Relaxed structures from a DFT study of a Si dangling bond (backed by three O) near the interface of SiO2 on Si(110)

They can include metastable forms and reference structures, such as a clean host or a free molecule. Learned potentials proposed many of the starting structures, and made any amorphous part.

A reaction's end (H7O73Si152, net moment 1 μB), relaxed in r2SCAN:
232
Lattice="10.8886 0 0 0 11.5491 0 -0.1241 0.8352 31.0585" pbc="T T T"
Si 1.53 4.089 0.539
Si 1.512 0.315 0.62
Si 7.961 6.093 0.644
Si 7.935 2.164 0.653
Si 2.873 6.035 0.698
Si 1.454 7.893 0.665
Si 2.735 9.868 0.708
Si 6.637 0.21 0.837
Si 2.917 2.197 0.776
Si 8.079 9.929 0.808
Si 6.68 4.139 0.856
Si 6.685 8.043 0.856
Si 9.51 2.198 2.45
Si 0.032 4.114 2.434
Si 9.524 6.041 2.45
Si 0.018 0.294 2.495
Si 0.003 7.957 2.543
Si 9.546 9.905 2.625
Si 4.077 6.042 2.712
Si 3.998 9.885 2.698
Si 5.354 0.247 2.767
Si 4.064 2.207 2.794
Si 5.408 4.122 2.789
Si 5.387 7.997 2.778
Si 1.298 0.28 4.508
Si 8.189 2.193 4.46
Si 1.292 4.126 4.473
Si 8.194 6.042 4.458
Si 1.301 7.963 4.529
Si 6.823 0.268 4.58
Si 2.641 2.205 4.618
Si 6.842 4.12 4.603
Si 2.656 6.043 4.565
Si 6.833 7.969 4.601
Si 2.639 9.896 4.583
Si 8.186 9.897 4.56
Si 9.503 2.194 6.425
Si 10.852 4.124 6.425
Si 9.5 6.049 6.429
Si 5.426 0.274 6.479
Si 10.858 0.273 6.456
Si 4.06 2.201 6.494
Si 5.435 4.121 6.492
Si 4.06 6.041 6.464
Si 5.427 7.968 6.492
Si 10.858 7.967 6.47
Si 4.058 9.896 6.472
Si 9.51 9.895 6.493
Si 1.346 0.271 8.378
Si 6.774 0.271 8.404
Si 2.703 2.199 8.408
Si 8.136 2.196 8.355
Si 1.338 4.122 8.354
Si 6.778 4.121 8.413
Si 2.706 6.043 8.388
Si 8.133 6.049 8.359
Si 1.347 7.968 8.388
Si 6.771 7.971 8.422
Si 2.708 9.894 8.405
Si 8.133 9.895 8.401
Si 4.055 2.196 10.332
Si 9.504 2.193 10.275
Si -0.029 4.124 10.277
Si 5.417 4.121 10.333
Si 4.059 6.046 10.316
Si 9.501 6.051 10.278
Si -0.017 7.97 10.315
Si 4.056 9.893 10.342
Si 9.509 9.891 10.31
Si -0.023 11.817 10.302
Si 5.415 11.819 10.325
Si 5.419 7.972 10.352
Si 2.677 2.195 12.238
Si 8.14 2.191 12.199
Si 1.327 4.128 12.206
Si 6.786 4.122 12.244
Si 2.696 6.049 12.231
Si 8.144 6.051 12.206
Si 8.156 9.892 12.235
Si 1.328 11.812 12.239
Si 6.787 11.807 12.233
Si 1.333 7.972 12.258
Si 6.784 7.98 12.278
Si 2.696 9.896 12.272
Si 4.066 2.178 14.132
Si 9.516 2.188 14.101
Si -0.031 4.119 14.127
Si 4.081 6.064 14.135
Si 9.496 6.056 14.124
Si 5.415 11.817 14.147
Si 5.409 4.108 14.159
Si -0.023 7.971 14.194
Si 5.414 7.991 14.212
Si 4.034 9.9 14.225
Si 9.497 9.887 14.171
Si -0.025 11.812 14.169
Si 8.203 2.195 16.03
Si 1.454 4.101 15.957
Si 8.067 6.05 15.989
Si 2.713 6.06 16.029
Si 2.766 2.16 16.075
Si 6.779 4.091 16.068
Si 8.076 9.902 16.052
Si 1.318 11.843 16.114
Si 6.778 11.849 16.058
Si 1.299 7.962 16.159
Si 6.701 7.986 16.196
Si 2.665 9.893 16.179
Si 9.496 5.938 17.808
Si 9.625 2.323 17.931
Si 0.162 4.188 17.852
Si 4.114 2.178 18.021
Si 5.45 4.108 18.028
Si 4.023 5.982 17.97
Si 10.682 7.957 18.009
Si 9.414 9.952 17.954
Si 5.448 11.791 17.999
Si -0.057 11.816 18.051
Si 5.278 7.935 18.163
Si 3.981 9.971 18.167
O 8.577 2.761 19.133
O 8.581 5.518 19.124
H 3.207 2.18 19.208
O 0.985 4.334 19.29
O 3.072 5.956 19.313
O 8.516 10.058 19.339
O 6.422 11.695 19.324
O 6.364 4.136 19.411
O 0.848 11.606 19.413
O 6.078 7.659 19.599
O 3.121 10.286 19.553
Si 7.953 4.142 19.715
Si 1.887 5.329 20.205
Si 7.425 10.83 20.244
Si 0.273 7.92 20.3
Si 1.759 10.66 20.367
O 1.017 6.556 20.797
O 1.053 9.264 20.77
H 9.832 7.946 20.939
Si 6.094 8.181 21.125
O 6.653 9.698 21.106
O 8.318 4.13 21.264
O 8.1 11.874 21.272
O 2.495 4.496 21.435
O 1.951 11.462 21.747
O 4.61 8.232 21.789
O 6.957 7.201 22.106
O 4.96 3.991 22.325
O 3.13 2.092 22.359
Si 3.367 3.687 22.497
O 6.628 2.023 22.734
Si 8.747 4.61 22.725
Si 7.729 0.845 22.758
O 9.185 6.177 22.799
Si 2.109 0.985 22.946
Si 6.092 3.416 23.348
O 9.999 3.753 23.251
Si 8.087 7.271 23.284
O 0.755 1.723 23.441
Si 4.436 8.349 23.396
O 8.405 8.864 23.448
O 9.091 1.296 23.469
O 7.381 4.372 23.588
O 7.06 11.185 23.568
O 3.179 9.268 23.776
Si 10.239 2.31 23.951
O 2.93 4.061 24.023
O 4.133 6.867 23.998
O 5.802 8.964 24.034
Si 7.227 9.728 24.194
O 2.713 11.78 24.251
H 0.364 9.245 24.624
O 0.787 10.106 24.651
O 5.331 3.281 24.783
O 7.817 6.841 24.844
Si 2.391 10.277 24.77
H 7.454 1.928 25.28
Si 3.888 3.795 25.312
Si 3.599 6.686 25.521
H 7.096 1.353 25.6
O 10.111 2.528 25.562
O 1.993 6.948 25.602
O 7.596 9.909 25.763
O 10.284 7.159 25.913
O 9.075 4.882 26.136
O 3.988 5.22 26.082
Si 8.806 6.477 26.08
O 3.262 2.67 26.272
O 2.889 10.04 26.3
O 4.345 7.824 26.378
Si 9.483 3.438 26.748
Si 0.81 7.036 26.7
Si 6.769 10.851 26.82
Si 4.051 9.244 27.094
O 5.33 10.196 27.062
O 8.133 7.047 27.431
O 8.17 2.806 27.459
O 1.394 1.304 27.577
O 1.034 8.315 27.649
Si 2.673 2.278 27.713
O 0.899 5.769 27.673
O 10.525 3.58 27.981
O 7.503 10.855 28.265
O 9.888 12.022 28.359
O 2.216 3.634 28.482
O 9.716 9.419 28.506
O 3.773 1.487 28.603
Si 0.832 4.464 28.598
O 3.805 8.847 28.649
O 7.399 4.964 28.736
Si 7.478 3.367 28.807
Si 7.418 6.563 28.791
Si 0.394 9.175 28.842
Si 0.567 12.12 28.752
O 5.954 2.851 28.881
O 5.903 7.139 28.865
O 1.142 10.612 28.92
Si 8.966 10.799 28.902
Si 4.748 7.973 29.644
Si 4.819 2.055 29.695
O 8.329 2.926 30.126
O 0.587 4.86 30.148
O 8.294 7.01 30.094
O 0.699 1.333 30.177
O 0.521 8.485 30.296
O 3.779 6.96 30.458
O 8.888 10.877 30.51
O 5.535 0.886 30.552
O 5.502 8.991 30.647
H 3.553 10.713 30.625
O 4.007 3.023 30.705
H 5.595 5.019 30.784

A reaction's end (H7O73Si152, net moment 1 μB), relaxed in r2SCAN:
232
Lattice="10.8886 0 0 0 11.5491 0 -0.1241 0.8352 31.0585" pbc="T T T"
Si 1.527 4.092 0.535
Si 1.508 0.314 0.615
Si 7.933 2.159 0.642
Si 7.963 6.086 0.644
Si 2.872 6.039 0.689
Si 1.447 7.894 0.669
Si 2.731 9.867 0.706
Si 6.635 0.207 0.836
Si 2.913 2.197 0.77
Si 8.077 9.925 0.808
Si 6.678 4.134 0.853
Si 6.688 8.038 0.858
Si 9.508 2.197 2.442
Si 0.033 4.113 2.434
Si 0.018 0.294 2.493
Si 9.524 6.039 2.45
Si 0.001 7.956 2.548
Si 9.546 9.905 2.623
Si 4.075 6.04 2.706
Si 3.997 9.883 2.695
Si 5.352 0.247 2.765
Si 4.059 2.205 2.791
Si 5.405 4.119 2.786
Si 5.386 7.994 2.777
Si 1.297 0.279 4.507
Si 8.188 2.192 4.455
Si 1.291 4.124 4.473
Si 8.193 6.04 4.458
Si 1.301 7.962 4.53
Si 6.821 0.267 4.578
Si 2.64 2.203 4.617
Si 6.84 4.119 4.6
Si 2.656 6.041 4.561
Si 6.832 7.968 4.6
Si 2.639 9.895 4.581
Si 8.185 9.896 4.558
Si 9.502 2.193 6.422
Si 10.852 4.123 6.425
Si 9.499 6.048 6.428
Si 5.426 0.273 6.479
Si 10.858 0.272 6.455
Si 4.059 2.2 6.493
Si 5.435 4.12 6.49
Si 4.06 6.04 6.462
Si 5.427 7.967 6.492
Si 10.858 7.965 6.471
Si 4.058 9.895 6.471
Si 9.509 9.894 6.492
Si 1.346 0.27 8.378
Si 6.774 0.27 8.404
Si 2.703 2.198 8.408
Si 8.136 2.195 8.354
Si 1.338 4.121 8.354
Si 6.778 4.12 8.412
Si 2.706 6.043 8.387
Si 8.133 6.048 8.359
Si 1.347 7.967 8.389
Si 6.771 7.97 8.422
Si 2.708 9.893 8.405
Si 8.133 9.894 8.401
Si 4.055 2.196 10.332
Si 9.504 2.192 10.275
Si -0.029 4.124 10.278
Si 5.417 4.12 10.333
Si 4.059 6.046 10.316
Si 9.501 6.05 10.278
Si -0.016 7.969 10.316
Si 4.057 9.893 10.342
Si 9.509 9.891 10.311
Si -0.022 11.817 10.302
Si 5.415 11.818 10.326
Si 5.419 7.972 10.352
Si 2.678 2.195 12.238
Si 8.141 2.191 12.2
Si 1.329 4.128 12.207
Si 6.787 4.122 12.244
Si 2.697 6.049 12.232
Si 8.145 6.051 12.206
Si 8.157 9.892 12.237
Si 1.328 11.812 12.239
Si 6.787 11.807 12.234
Si 1.334 7.973 12.259
Si 6.784 7.98 12.278
Si 2.697 9.896 12.273
Si 4.067 2.179 14.133
Si 9.518 2.188 14.103
Si -0.029 4.12 14.129
Si 4.082 6.064 14.137
Si 9.498 6.056 14.125
Si 5.417 11.818 14.149
Si 5.41 4.109 14.16
Si -0.022 7.972 14.195
Si 5.415 7.991 14.213
Si 4.035 9.9 14.226
Si 9.497 9.887 14.173
Si -0.024 11.812 14.17
Si 8.204 2.196 16.033
Si 1.456 4.102 15.96
Si 8.069 6.05 15.99
Si 2.714 6.061 16.033
Si 2.768 2.16 16.076
Si 6.78 4.092 16.069
Si 8.077 9.902 16.055
Si 1.319 11.844 16.115
Si 6.779 11.85 16.061
Si 1.3 7.963 16.162
Si 6.702 7.986 16.197
Si 2.668 9.895 16.181
Si 9.498 5.939 17.809
Si 9.626 2.325 17.935
Si 0.166 4.188 17.857
Si 4.116 2.179 18.022
Si 5.452 4.109 18.029
Si 4.025 5.982 17.974
Si 10.683 7.958 18.012
Si 9.414 9.954 17.959
Si 5.452 11.793 18.003
Si -0.056 11.817 18.051
Si 5.28 7.936 18.165
Si 3.985 9.972 18.169
O 8.581 2.763 19.139
O 8.581 5.52 19.125
H 3.209 2.181 19.21
O 0.989 4.334 19.295
O 3.078 5.951 19.32
O 8.52 10.064 19.346
O 6.427 11.703 19.329
O 6.365 4.136 19.412
O 0.851 11.606 19.412
O 6.083 7.662 19.6
O 3.124 10.288 19.555
Si 7.954 4.145 19.718
Si 1.891 5.327 20.211
Si 0.275 7.92 20.302
Si 7.428 10.835 20.251
Si 1.761 10.661 20.368
O 1.02 6.557 20.798
O 1.056 9.264 20.769
H 9.835 7.948 20.941
Si 6.096 8.183 21.125
O 6.651 9.703 21.107
O 8.316 4.138 21.267
O 8.101 11.874 21.285
O 2.495 4.497 21.445
O 1.953 11.465 21.746
O 4.611 8.228 21.787
O 6.963 7.207 22.106
O 4.958 3.993 22.341
O 3.129 2.093 22.369
Si 3.366 3.687 22.509
O 6.634 2.033 22.736
Si 8.742 4.618 22.729
Si 7.726 0.848 22.77
O 9.188 6.182 22.804
Si 2.104 0.985 22.948
O 9.985 3.748 23.256
Si 8.09 7.28 23.287
O 0.747 1.725 23.432
Si 6.096 3.42 23.362
Si 4.434 8.349 23.395
O 9.086 1.284 23.497
O 8.402 8.874 23.451
O 7.372 4.393 23.589
O 7.042 11.196 23.579
O 3.176 9.269 23.77
Si 10.235 2.308 23.957
O 2.933 4.059 24.036
O 4.133 6.868 24.001
O 5.8 8.964 24.031
Si 7.22 9.735 24.197
O 2.698 11.776 24.255
H 0.35 9.238 24.631
O 0.776 10.097 24.637
O 5.335 3.271 24.797
O 7.821 6.851 24.847
Si 2.378 10.269 24.765
H 7.392 1.989 25.307
Si 3.891 3.796 25.325
Si 3.61 6.692 25.528
O 10.131 2.529 25.569
O 2.005 6.954 25.618
O 7.584 9.928 25.762
O 10.29 7.155 25.912
O 9.072 4.88 26.131
O 4.001 5.225 26.088
Si 8.81 6.476 26.079
O 3.261 2.675 26.287
O 2.866 10.021 26.296
H 6.66 12.248 26.317
O 4.364 7.835 26.375
Si 9.476 3.435 26.742
Si 0.813 7.029 26.706
Si 6.765 10.869 26.811
O 5.307 10.25 27.01
Si 4.059 9.259 27.08
O 8.153 2.795 27.437
O 8.14 7.042 27.433
O 1.384 1.296 27.576
Si 2.661 2.271 27.72
O 0.896 5.751 27.664
O 1.027 8.298 27.67
O 10.499 3.578 27.992
O 7.491 10.852 28.254
O 9.876 12.015 28.354
O 2.196 3.62 28.495
O 9.703 9.412 28.503
O 3.759 1.478 28.612
Si 0.815 4.456 28.602
O 3.831 8.87 28.639
O 7.389 4.955 28.721
Si 7.466 3.357 28.792
Si 7.419 6.554 28.788
Si 0.379 9.168 28.849
Si 0.554 12.113 28.75
O 5.943 2.841 28.867
O 5.907 7.138 28.864
O 1.129 10.605 28.921
Si 8.95 10.792 28.895
Si 4.754 7.98 29.638
Si 4.813 2.05 29.695
O 8.318 2.917 30.111
O 0.574 4.863 30.15
O 8.295 6.993 30.093
O 0.685 1.326 30.176
O 0.5 8.489 30.308
O 3.772 6.974 30.444
O 8.874 10.872 30.503
O 5.533 0.883 30.551
O 5.509 8.99 30.647
H 3.549 10.707 30.623
O 4.008 3.024 30.705
H 5.595 5.022 30.779

A reaction's end (H7O73Si152, net moment 1 μB), relaxed in r2SCAN:
232
Lattice="10.8886 0 0 0 11.5491 0 -0.1241 0.8352 31.0585" pbc="T T T"
Si 1.527 4.093 0.534
Si 1.511 0.312 0.613
Si 7.933 2.154 0.622
Si 7.963 6.079 0.637
Si 2.873 6.036 0.696
Si 1.454 7.894 0.676
Si 2.736 9.866 0.706
Si 6.636 0.203 0.826
Si 2.913 2.197 0.765
Si 6.678 4.128 0.845
Si 8.082 9.921 0.81
Si 6.692 8.034 0.852
Si 9.507 2.193 2.429
Si 0.032 4.109 2.43
Si 9.525 6.036 2.445
Si 0.018 0.292 2.489
Si 0.001 7.954 2.548
Si 9.546 9.903 2.628
Si 4.081 6.036 2.708
Si 4.002 9.881 2.694
Si 5.356 0.245 2.759
Si 4.06 2.203 2.786
Si 5.409 4.114 2.782
Si 5.391 7.991 2.773
Si 8.191 2.19 4.447
Si 1.298 0.277 4.503
Si 1.292 4.122 4.47
Si 8.194 6.038 4.454
Si 1.303 7.96 4.529
Si 6.823 0.266 4.575
Si 2.642 2.201 4.614
Si 6.843 4.116 4.596
Si 2.658 6.039 4.56
Si 6.834 7.966 4.598
Si 2.641 9.893 4.578
Si 8.186 9.895 4.561
Si 9.504 2.191 6.416
Si 10.854 4.121 6.421
Si 9.501 6.046 6.425
Si 5.428 0.272 6.476
Si 10.86 0.27 6.452
Si 4.061 2.199 6.491
Si 5.437 4.118 6.487
Si 4.061 6.038 6.462
Si 5.428 7.965 6.489
Si 10.86 7.964 6.47
Si 4.059 9.894 6.468
Si 9.511 9.893 6.493
Si 8.138 2.194 8.349
Si 1.348 0.269 8.375
Si 6.776 0.27 8.401
Si 2.704 2.197 8.405
Si 1.339 4.12 8.352
Si 6.779 4.119 8.409
Si 2.708 6.041 8.387
Si 8.135 6.047 8.356
Si 1.349 7.966 8.388
Si 6.772 7.969 8.42
Si 2.709 9.892 8.403
Si 8.135 9.893 8.402
Si 4.056 2.195 10.329
Si 9.505 2.192 10.271
Si -0.027 4.123 10.275
Si 5.419 4.12 10.33
Si 4.061 6.045 10.316
Si 9.503 6.05 10.276
Si -0.015 7.969 10.315
Si 5.421 7.971 10.35
Si 4.058 9.892 10.34
Si 9.51 9.89 10.312
Si -0.021 11.816 10.299
Si 5.417 11.818 10.323
Si 2.679 2.194 12.236
Si 8.142 2.191 12.196
Si 1.33 4.128 12.205
Si 6.788 4.122 12.242
Si 2.698 6.049 12.232
Si 8.146 6.051 12.204
Si 8.159 9.892 12.238
Si 1.329 11.811 12.236
Si 6.789 11.807 12.233
Si 1.335 7.972 12.258
Si 6.785 7.98 12.277
Si 2.698 9.895 12.27
Si 4.069 2.18 14.13
Si 9.52 2.189 14.098
Si -0.028 4.121 14.127
Si 4.081 6.065 14.139
Si 9.499 6.057 14.124
Si 5.418 11.818 14.147
Si 5.411 4.11 14.157
Si -0.021 7.972 14.196
Si 5.416 7.991 14.212
Si 4.036 9.9 14.223
Si 9.497 9.887 14.177
Si -0.024 11.812 14.166
Si 8.207 2.196 16.027
Si 1.457 4.104 15.959
Si 8.07 6.05 15.99
Si 2.715 6.063 16.037
Si 2.769 2.162 16.072
Si 6.782 4.091 16.066
Si 8.075 9.901 16.061
Si 1.322 11.845 16.107
Si 6.781 11.851 16.059
Si 1.299 7.965 16.164
Si 6.701 7.985 16.197
Si 2.668 9.896 16.177
Si 9.498 5.938 17.81
Si 9.629 2.325 17.927
Si 0.167 4.189 17.856
Si 4.116 2.179 18.018
Si 5.454 4.107 18.025
Si 4.027 5.98 17.979
Si 10.679 7.96 18.015
Si 9.413 9.96 17.966
Si -0.052 11.818 18.041
Si 5.454 11.796 18.002
Si 5.279 7.938 18.166
Si 3.988 9.974 18.163
O 8.579 2.758 19.129
O 8.581 5.516 19.125
H 3.21 2.182 19.207
O 0.989 4.331 19.295
O 3.089 5.934 19.331
O 6.427 11.711 19.33
O 6.365 4.131 19.41
O 8.535 10.097 19.363
O 0.854 11.603 19.401
O 3.128 10.288 19.549
O 6.082 7.677 19.602
Si 7.955 4.138 19.712
Si 1.892 5.318 20.216
Si 0.279 7.917 20.301
Si 7.43 10.857 20.262
Si 1.763 10.659 20.357
O 1.026 6.554 20.798
O 1.063 9.261 20.763
H 9.841 7.944 20.945
Si 6.098 8.198 21.128
O 6.658 9.716 21.111
O 8.318 4.122 21.262
O 8.081 11.909 21.301
O 2.482 4.482 21.454
O 1.95 11.468 21.733
O 4.614 8.244 21.794
O 6.962 7.214 22.102
O 3.119 2.086 22.405
O 4.947 3.989 22.35
Si 3.356 3.683 22.526
Si 8.743 4.622 22.718
Si 7.705 0.856 22.795
O 6.598 2.026 22.806
O 9.187 6.187 22.786
Si 2.069 0.98 22.942
O 9.987 3.764 23.257
Si 8.092 7.28 23.28
O 0.705 1.722 23.394
Si 6.086 3.442 23.382
Si 4.439 8.354 23.403
O 8.41 8.87 23.456
O 9.035 1.323 23.551
O 7.377 4.4 23.58
O 7.059 11.178 23.587
O 3.185 9.28 23.78
Si 10.22 2.325 23.962
O 4.128 6.872 24.005
O 5.807 8.958 24.042
O 2.933 4.069 24.051
Si 7.229 9.723 24.212
O 2.606 11.761 24.265
H 0.355 9.143 24.67
O 0.757 10.014 24.672
O 5.355 3.346 24.833
O 7.821 6.844 24.839
Si 2.352 10.245 24.78
H 4.712 12.165 24.966
H 5.351 0.8 25.3
Si 3.89 3.822 25.345
Si 3.598 6.709 25.532
O 10.146 2.548 25.573
O 1.993 6.974 25.609
O 7.594 9.903 25.78
O 10.283 7.167 25.915
O 9.075 4.887 26.132
O 3.972 5.248 26.114
Si 8.806 6.481 26.077
O 3.261 2.689 26.294
O 2.879 10.042 26.306
O 4.356 7.85 26.373
Si 9.471 3.44 26.743
Si 0.807 7.03 26.705
Si 6.786 10.867 26.834
Si 4.062 9.268 27.094
O 5.332 10.231 27.062
O 8.133 2.79 27.401
O 8.128 7.044 27.428
O 1.377 1.297 27.568
O 0.889 5.74 27.647
Si 2.654 2.272 27.72
O 1.035 8.29 27.676
O 10.477 3.581 28.008
O 7.495 10.828 28.294
O 9.878 12.008 28.357
O 2.182 3.616 28.499
O 9.714 9.404 28.512
O 3.745 1.472 28.613
Si 0.804 4.457 28.603
O 3.815 8.859 28.647
O 7.38 4.947 28.701
Si 0.557 12.11 28.747
O 5.93 2.833 28.848
Si 7.453 3.348 28.765
Si 7.409 6.546 28.78
O 5.898 7.13 28.862
Si 0.391 9.165 28.854
O 1.137 10.604 28.918
Si 8.964 10.783 28.912
Si 4.749 7.974 29.639
Si 4.808 2.044 29.688
O 8.304 2.907 30.086
O 0.572 4.877 30.148
O 8.29 6.978 30.085
O 0.691 1.324 30.172
O 0.513 8.486 30.312
O 5.532 0.879 30.543
O 3.772 6.967 30.451
O 8.905 10.868 30.522
O 5.508 8.985 30.645
H 3.552 10.703 30.622
O 4.008 3.021 30.7
H 5.594 5.021 30.773

A reaction's end (H7O73Si152, net moment 1 μB), relaxed in r2SCAN:
232
Lattice="10.8886 0 0 0 11.5491 0 -0.1241 0.8352 31.0585" pbc="T T T"
Si 1.53 4.096 0.532
Si 1.508 0.315 0.609
Si 7.934 2.157 0.623
Si 7.965 6.081 0.639
Si 2.875 6.043 0.686
Si 1.448 7.897 0.676
Si 2.733 9.868 0.704
Si 6.638 0.206 0.828
Si 2.913 2.198 0.763
Si 6.679 4.131 0.846
Si 8.081 9.923 0.807
Si 6.694 8.035 0.857
Si 9.509 2.197 2.429
Si 0.036 4.113 2.43
Si 9.526 6.038 2.447
Si 0.019 0.296 2.489
Si 0.002 7.956 2.551
Si 9.549 9.906 2.623
Si 4.079 6.039 2.701
Si 4.001 9.883 2.692
Si 5.355 0.247 2.759
Si 4.059 2.204 2.785
Si 5.407 4.116 2.78
Si 5.389 7.993 2.775
Si 8.191 2.193 4.447
Si 1.299 0.279 4.503
Si 1.293 4.124 4.47
Si 8.194 6.039 4.455
Si 1.304 7.962 4.53
Si 6.823 0.268 4.574
Si 2.643 2.203 4.614
Si 6.842 4.118 4.596
Si 2.659 6.041 4.557
Si 6.835 7.968 4.598
Si 2.642 9.895 4.578
Si 8.187 9.897 4.557
Si 9.504 2.193 6.416
Si 10.854 4.123 6.422
Si 9.501 6.047 6.425
Si 5.429 0.274 6.476
Si 10.86 0.272 6.452
Si 4.062 2.2 6.49
Si 5.437 4.12 6.487
Si 4.062 6.04 6.459
Si 5.429 7.967 6.489
Si 10.86 7.965 6.47
Si 4.06 9.895 6.468
Si 9.511 9.895 6.49
Si 8.139 2.196 8.35
Si 1.348 0.27 8.375
Si 6.776 0.271 8.401
Si 2.704 2.198 8.405
Si 1.34 4.121 8.352
Si 6.78 4.12 8.409
Si 2.708 6.043 8.385
Si 8.135 6.049 8.357
Si 1.349 7.967 8.387
Si 6.773 7.97 8.42
Si 2.71 9.894 8.402
Si 8.135 9.894 8.4
Si 4.057 2.196 10.329
Si 9.506 2.193 10.272
Si -0.026 4.124 10.275
Si 5.419 4.121 10.33
Si 4.061 6.046 10.315
Si 9.503 6.051 10.277
Si -0.014 7.97 10.315
Si 5.421 7.972 10.35
Si 4.059 9.893 10.34
Si 9.511 9.891 10.31
Si -0.02 11.817 10.299
Si 5.418 11.819 10.323
Si 2.68 2.195 12.236
Si 8.143 2.191 12.197
Si 1.33 4.129 12.206
Si 6.788 4.123 12.241
Si 2.699 6.049 12.231
Si 8.147 6.051 12.205
Si 8.159 9.892 12.237
Si 1.33 11.812 12.236
Si 6.789 11.808 12.233
Si 1.336 7.973 12.258
Si 6.786 7.98 12.277
Si 2.699 9.896 12.27
Si 4.069 2.179 14.13
Si 9.52 2.189 14.1
Si -0.027 4.12 14.128
Si 4.082 6.065 14.138
Si 9.5 6.057 14.125
Si 5.419 11.818 14.148
Si 5.412 4.11 14.156
Si -0.02 7.972 14.195
Si 5.417 7.991 14.212
Si 4.037 9.9 14.223
Si 9.498 9.887 14.175
Si -0.023 11.812 14.167
Si 8.207 2.196 16.03
Si 1.457 4.103 15.96
Si 8.072 6.049 15.991
Si 2.715 6.062 16.036
Si 2.769 2.161 16.072
Si 6.783 4.091 16.064
Si 8.077 9.901 16.059
Si 1.322 11.845 16.109
Si 6.782 11.85 16.06
Si 1.3 7.964 16.163
Si 6.703 7.984 16.197
Si 2.67 9.896 16.178
Si 9.499 5.937 17.812
Si 9.629 2.325 17.932
Si 0.168 4.188 17.859
Si 4.117 2.178 18.019
Si 5.453 4.107 18.022
Si 4.026 5.98 17.978
Si 10.681 7.958 18.013
Si 9.416 9.957 17.962
Si -0.052 11.817 18.043
Si 5.456 11.795 18.004
Si 5.28 7.936 18.165
Si 3.99 9.973 18.165
O 8.583 2.76 19.137
O 8.583 5.516 19.128
H 3.211 2.183 19.207
O 0.991 4.33 19.297
O 3.088 5.935 19.331
O 6.431 11.71 19.33
O 6.365 4.132 19.406
O 8.534 10.086 19.357
O 0.855 11.602 19.404
O 6.086 7.67 19.599
O 3.129 10.287 19.551
Si 7.953 4.14 19.715
Si 1.893 5.32 20.218
Si 0.278 7.917 20.301
Si 7.433 10.85 20.257
Si 1.764 10.658 20.359
O 1.025 6.554 20.798
O 1.062 9.261 20.764
H 9.84 7.946 20.944
Si 6.1 8.192 21.125
O 6.658 9.711 21.107
O 8.301 4.128 21.268
O 8.095 11.897 21.296
O 2.485 4.489 21.459
O 1.952 11.465 21.736
O 4.616 8.235 21.788
O 6.966 7.21 22.101
O 3.114 2.088 22.397
O 4.948 3.987 22.356
Si 3.356 3.683 22.527
Si 8.734 4.617 22.725
Si 7.708 0.848 22.786
O 6.608 2.024 22.781
O 9.185 6.18 22.794
Si 2.072 0.979 22.944
O 9.978 3.751 23.253
Si 8.093 7.279 23.282
O 0.704 1.716 23.397
Si 6.086 3.427 23.379
Si 4.438 8.35 23.396
O 8.41 8.871 23.453
O 9.034 1.307 23.557
O 7.371 4.39 23.593
O 7.041 11.176 23.57
O 3.188 9.281 23.77
Si 10.217 2.314 23.962
O 4.128 6.871 24.002
O 5.81 8.947 24.034
O 2.935 4.062 24.056
Si 7.225 9.723 24.202
O 2.615 11.766 24.267
O 0.758 10.023 24.645
H 0.353 9.154 24.657
O 5.349 3.293 24.827
O 7.827 6.849 24.843
Si 2.354 10.247 24.771
H 4.952 12.1 24.882
Si 3.897 3.806 25.345
Si 3.615 6.703 25.534
O 10.142 2.542 25.573
O 2.01 6.966 25.624
O 7.585 9.925 25.765
O 10.295 7.166 25.913
O 9.085 4.888 26.13
O 4.001 5.238 26.103
Si 8.816 6.483 26.078
H 6.717 0.716 26.339
O 3.263 2.682 26.301
O 2.858 10.02 26.3
O 4.374 7.85 26.37
Si 9.473 3.441 26.743
Si 0.816 7.027 26.71
Si 6.776 10.882 26.81
O 5.306 10.281 26.997
Si 4.068 9.276 27.075
O 8.134 2.799 27.402
O 8.141 7.044 27.431
O 1.375 1.293 27.572
O 0.892 5.733 27.647
Si 2.653 2.266 27.726
O 1.034 8.283 27.69
O 10.48 3.575 28.008
O 7.486 10.829 28.262
O 9.869 12.006 28.35
O 2.183 3.611 28.505
O 9.704 9.402 28.503
O 3.745 1.468 28.619
Si 0.805 4.452 28.605
O 3.845 8.885 28.634
O 7.377 4.952 28.705
Si 0.547 12.108 28.747
O 5.931 2.833 28.847
Si 7.453 3.353 28.767
Si 7.417 6.551 28.782
O 5.908 7.14 28.861
Si 0.379 9.164 28.856
O 1.126 10.602 28.92
Si 8.947 10.78 28.896
Si 4.758 7.988 29.634
Si 4.81 2.045 29.689
O 8.305 2.91 30.087
O 0.57 4.875 30.149
O 8.296 6.981 30.088
O 0.678 1.322 30.173
O 0.494 8.492 30.319
O 3.768 6.984 30.436
O 5.535 0.881 30.544
O 8.881 10.865 30.504
O 5.514 8.991 30.648
H 3.549 10.703 30.619
O 4.012 3.023 30.702
H 5.594 5.027 30.774
